Relaxed crystal structures

Ca3LaIn4 (R-3m), relaxed in r2SCAN:
{"group": "R-3m", "cell": {"a": 5.474, "c": 26.902}, "sites": [["Ca", "3a", 0, 0, 0], ["Ca", "6c", 0, 0, 0.2516], ["La", "3b", 0, 0, 0.5], ["In", "6c", 0, 0, 0.124], ["In", "6c", 0, 0, 0.374]]}

CaAgGa (Pnma), relaxed in r2SCAN:
{"group": "Pnma", "cell": {"a": 7.363, "b": 4.617, "c": 7.723}, "sites": [["Ca", "4c", 0.0051, 0.25, 0.2013], ["Ag", "4c", 0.303, 0.25, 0.9101], ["Ga", "4c", 0.1876, 0.25, 0.5821]]}
